Relaxed structures: In0.5Ga0.5Sb/In0.0625Al0.1875Ga0.75Sb on In0.25Al0.75Sb(001)

Each layer is strained to the substrate's lattice, and an alloy is one quasirandom cell.

Bulk In0.0625Al0.1875Ga0.75Sb, strained in its (001) plane (3 Al, 12 Ga, 1 In and 16 Sb atoms), relaxed in r2SCAN+rVV10:
32
Lattice="8.8459 0 0 0 8.8459 0 0 0 12.0918" pbc="T T T"
Ga 0.009 4.428 0.748
In 0.001 0 0.755
Ga 4.416 4.424 0.753
Ga 4.409 8.843 0.756
Sb 6.54 0.001 2.333
Sb 2.213 4.426 2.271
Sb 6.636 4.423 2.252
Sb 2.293 8.845 2.349
Ga 2.231 2.23 3.806
Al 6.622 2.229 3.799
Ga 2.23 6.617 3.804
Al 6.622 6.618 3.797
Sb 0.012 2.211 5.296
Sb 4.417 2.225 5.321
Sb 0.014 6.635 5.292
Sb 4.415 6.621 5.317
Ga 0.009 4.426 6.801
Ga 4.415 4.426 6.804
Ga 0.01 8.842 6.805
Ga 4.415 8.842 6.809
Sb 2.212 0 8.321
Sb 2.225 4.423 8.296
Sb 6.621 4.428 8.282
Sb 6.635 8.835 8.307
Ga 2.23 2.228 9.802
Al 6.619 2.224 9.803
Ga 2.227 6.618 9.802
Ga 6.615 6.615 9.797
Sb 4.411 2.211 11.341
Sb 0.011 2.3 11.263
Sb 0 6.551 11.256
Sb 4.419 6.633 11.333

A superlattice of the two layers (5 Al, 29 Ga, 14 In and 48 Sb atoms), relaxed in r2SCAN:
96
Lattice="8.8459 0 0 0 8.8459 0 0 0 37.2715" pbc="T T T"
Ga 8.828 4.445 0.741
Ga 4.43 4.439 0.795
Ga 4.438 8.829 0.755
In 8.832 8.837 0.806
Sb 2.196 4.429 2.221
Sb 2.329 0.004 2.331
Sb 6.639 4.496 2.287
Sb 6.517 8.766 2.396
Ga 6.593 6.594 3.914
In 6.596 2.246 3.97
In 2.254 2.256 3.972
In 2.245 6.599 3.972
Sb 8.726 6.634 5.473
Sb 0.002 2.205 5.607
Sb 4.537 6.529 5.592
Sb 4.426 2.32 5.726
In 8.807 4.464 7.235
In 4.46 8.807 7.241
In 8.798 8.798 7.24
Ga 4.465 4.468 7.252
Sb 2.309 4.529 8.781
Sb 6.537 4.428 8.895
Sb 2.205 8.739 8.886
Sb 6.63 0.005 9.002
In 2.24 2.244 10.421
Ga 6.596 2.248 10.438
Ga 2.244 6.6 10.421
Ga 6.604 6.607 10.428
Sb -0.001 6.532 11.867
Sb 8.742 2.318 11.973
Sb 4.426 6.638 11.965
Sb 4.52 2.203 12.072
Ga 4.453 4.457 13.491
Ga 8.803 4.463 13.516
Ga 4.463 8.807 13.532
In 8.808 8.812 13.503
Sb 2.223 4.428 14.926
Sb 2.299 0.001 15.043
Sb 6.606 4.53 15.054
Sb 6.549 8.734 15.17
In 6.592 2.247 16.69
In 2.258 2.257 16.683
In 2.247 6.595 16.685
Ga 6.588 6.591 16.73
Sb 8.763 6.538 18.244
Sb 0.005 2.31 18.32
Sb 4.423 2.225 18.45
Sb 4.495 6.613 18.372
Ga 4.439 4.439 19.917
Ga 8.835 4.444 19.869
Ga 4.435 8.824 19.888
In 8.836 8.826 19.855
Sb 2.205 4.444 21.388
Sb 6.649 4.425 21.412
Sb 2.292 8.825 21.45
Sb 6.555 8.843 21.474
Ga 2.228 2.226 22.9
Al 6.629 2.224 22.937
Ga 2.228 6.619 22.938
Al 6.63 6.621 22.942
Sb 0.022 2.208 24.419
Sb 4.41 2.223 24.435
Sb 0.018 6.636 24.429
Sb 4.416 6.622 24.446
Ga 0.013 4.422 25.927
Ga 4.413 4.422 25.927
Ga 0.015 8.844 25.931
Ga 4.413 8.845 25.932
Sb 2.212 0 27.443
Sb 2.226 4.422 27.423
Sb 6.622 4.425 27.405
Sb 6.638 8.836 27.424
Ga 2.229 2.223 28.923
Al 6.624 2.219 28.92
Ga 2.226 6.621 28.923
Ga 6.619 6.618 28.919
Sb 4.414 2.2 30.447
Sb 0.012 2.297 30.383
Sb 0.003 6.553 30.382
Sb 4.418 6.642 30.446
Ga 4.414 4.42 31.925
In 0.004 0.003 31.978
Ga 4.407 0 31.972
Ga 0.011 4.424 31.958
Sb 6.615 4.422 33.427
Sb 6.536 0.003 33.549
Sb 2.233 4.417 33.459
Sb 2.297 0.007 33.577
Ga 2.249 2.247 35.033
Al 6.603 2.249 34.99
Ga 2.249 6.6 34.996
Al 6.604 6.6 34.981
Sb 0.007 6.565 36.43
Sb 8.837 2.291 36.463
Sb 4.421 6.61 36.533
Sb 4.439 2.235 36.567
